Relaxed surfaces of FeCoB8 (Pmn21)

Miller indices refer to the conventional cell with roughly a = 3.0 Å, b = 10.5 Å, c = 4.6 Å. A slab's termination, or an adsorbate's site, needn't be the most stable one. Unless it was free, the lattice is the bulk crystal's, which may come from another functional.

A (101) slab (80 B, 10 Co and 10 Fe atoms, net moment 16.1 μB), relaxed in r2SCAN with the first 30 atoms held:
100
Lattice="5.4606 0 0 0 10.526 0 0 0 25.3777" pbc="T T F"
B 3.331 0.667 10.588
B 0.6 9.859 10.588
B 3.699 2.319 10.827
B 0.959 2.951 10.82
B 3.689 7.575 10.82
B 0.969 8.207 10.827
B 0.162 0.311 12.075
B 2.865 4.948 12.057
B 0.135 5.578 12.057
B 2.893 10.215 12.075
B 0.515 1.948 12.304
B 3.276 3.295 12.324
B 0.546 7.231 12.324
B 3.245 8.578 12.304
Fe 3.858 1.318 12.702
Co 1.1 3.943 12.684
Co 3.83 6.583 12.684
Fe 1.128 9.208 12.702
B 1.712 0.667 13.081
B 4.399 4.591 13.053
B 1.669 5.935 13.053
B 4.442 9.859 13.081
B 2.08 2.319 13.32
B 4.801 2.951 13.314
B 2.07 7.575 13.314
B 4.811 8.207 13.32
B 4.004 0.311 14.569
B 1.246 4.948 14.551
B 3.977 5.578 14.551
B 1.274 10.215 14.569
B 0.504 4.881 7.076
B 3.234 5.645 7.076
B 3.252 0.353 7.204
B 0.522 10.173 7.204
B 0.904 3.326 7.429
B 3.635 7.2 7.429
B 3.597 1.924 7.488
B 0.866 8.602 7.488
B 2.088 4.582 7.727
B 4.819 5.945 7.727
Co 4.251 3.999 7.797
Co 1.521 6.527 7.797
Fe 1.53 1.305 7.852
Fe 4.26 9.221 7.852
B 4.845 0.684 7.995
B 2.115 9.842 7.995
B 5.183 2.322 8.25
B 2.457 3.015 8.278
B 5.187 7.511 8.278
B 2.453 8.204 8.25
B 1.776 0.31 9.606
B 4.45 4.954 9.564
B 1.72 5.572 9.564
B 4.506 10.216 9.606
B 2.14 1.975 9.828
B 4.876 3.306 9.835
B 2.146 7.22 9.835
B 4.87 8.551 9.828
Fe 0.046 1.323 10.174
Fe 2.776 9.203 10.174
Co 2.726 3.948 10.265
Co 5.456 6.578 10.265
B 0.557 4.597 10.522
B 3.287 5.929 10.522
B 4.359 1.956 14.818
B 1.656 3.309 14.823
B 4.386 7.217 14.823
B 1.629 8.571 14.818
Co 4.936 3.955 15.11
Co 2.205 6.571 15.11
Fe 2.198 1.328 15.212
Fe 4.929 9.198 15.212
B 0.093 0.672 15.548
B 2.792 4.6 15.545
B 0.062 5.926 15.545
B 2.823 9.854 15.548
B 0.464 2.342 15.787
B 3.214 2.956 15.8
B 0.484 7.57 15.8
B 3.194 8.184 15.787
B 2.512 0.339 17.123
B 5.222 4.916 17.095
B 2.492 5.61 17.095
B 5.242 10.187 17.123
B 2.844 1.972 17.425
B 0.114 8.554 17.425
Fe 0.712 1.347 17.531
B 0.139 3.324 17.525
B 2.869 7.203 17.525
Fe 3.442 9.179 17.531
Co 3.414 3.92 17.585
Co 0.684 6.606 17.585
B 4.09 0.715 17.921
B 1.332 4.571 17.93
B 4.062 5.955 17.93
B 1.36 9.811 17.921
B 4.436 2.282 18.223
B 1.712 3.004 18.245
B 4.443 7.522 18.245
B 1.706 8.244 18.223

A (111) slab (80 B, 10 Co and 10 Fe atoms, net moment 11.3 μB), relaxed in r2SCAN with the first 37 atoms held:
100
Lattice="5.4606 0 0 1.6186 10.8174 0 0 0 26.3735" pbc="T T F"
Fe 5.477 1.28 10.928
B 4.895 3.291 11.016
B 3.331 0.559 11.147
B 4.484 4.961 11.137
B 1.753 5.574 11.282
Co 2.719 3.838 11.515
B 3.699 2.112 11.76
B 0.959 2.728 11.899
B 2.164 7.121 11.923
B 6.018 4.384 12.024
Co 5.449 6.408 12.124
B 4.864 8.437 12.214
B 3.287 5.692 12.334
B 4.511 10.082 12.369
B 1.781 10.687 12.512
Fe 2.746 8.958 12.747
B 3.689 7.228 12.965
B 0.515 1.41 13.112
B 6.429 7.841 13.117
B 6.061 9.504 13.266
Fe 3.858 0.705 13.354
B 3.276 2.716 13.442
B 2.865 4.386 13.564
B 3.331 10.802 13.573
B 5.595 4.999 13.709
Co 1.1 3.263 13.942
B 2.08 1.537 14.187
B 4.801 2.153 14.326
B 6.006 6.546 14.35
B 4.399 3.809 14.45
Co 3.83 5.833 14.55
B 3.245 7.862 14.641
B 1.669 5.117 14.76
B 2.893 9.507 14.795
B 5.623 10.113 14.939
Fe 6.588 8.383 15.173
B 2.07 6.653 15.392
B 1.275 8.388 7.21
B 5.139 8.074 7.35
B 6.446 6.821 7.521
B 2.45 9.583 7.473
B 0.475 0.341 7.628
Co 3.01 7.59 7.594
B 3.274 1.058 7.76
Fe 5.845 10.066 8.042
B 3.707 10.709 8.111
B 4.022 9.051 8.171
B 3.606 2.515 8.395
B 5.991 5.513 8.397
B 4.836 1.158 8.649
Fe 1.523 1.794 8.649
B 0.897 3.918 8.726
B 3.337 6.103 8.757
Co 4.248 4.419 9.224
B 5.193 2.701 9.266
B 2.44 3.355 9.42
B 3.71 7.689 9.501
B 2.171 4.976 9.601
Co 1.626 6.954 9.733
B 4.925 6.228 9.835
B 6.446 8.985 9.891
B 6.114 10.644 9.958
B 1.774 0.419 10.097
Fe 4.411 9.521 10.336
B 5.274 7.751 10.483
B 2.122 1.976 10.719
B 2.553 8.42 10.683
B 2.239 10.077 10.855
B 4.372 0.836 15.548
B 4.815 7.255 15.514
B 4.439 8.94 15.662
Fe 2.215 0.141 15.813
B 1.68 2.162 15.854
B 1.289 3.835 16.007
B 1.717 10.235 15.978
B 4.038 4.458 16.14
Co 4.972 2.694 16.29
B 0.477 0.991 16.566
B 3.24 1.594 16.738
B 2.882 3.257 16.841
B 4.434 5.907 16.92
Co 2.263 5.242 17.105
B 1.721 7.264 17.116
B 5.561 4.518 17.3
B 1.393 8.92 17.286
Fe 5.042 7.827 17.436
B 4.128 9.569 17.427
B 6.009 6.099 17.686
B 3.309 6.767 17.907
B 2.973 8.359 17.953
B 2.848 0.267 18.073
Fe 2.32 10.472 18.075
B 5.699 9.756 18.301
B 5.452 3.278 18.426
B 2.321 3.846 18.486
Co 3.371 2.147 18.641
B 5.547 1.634 18.742
B 4.416 0.4 18.945
B 1.731 1.083 19.096
B 1.422 2.665 19.207
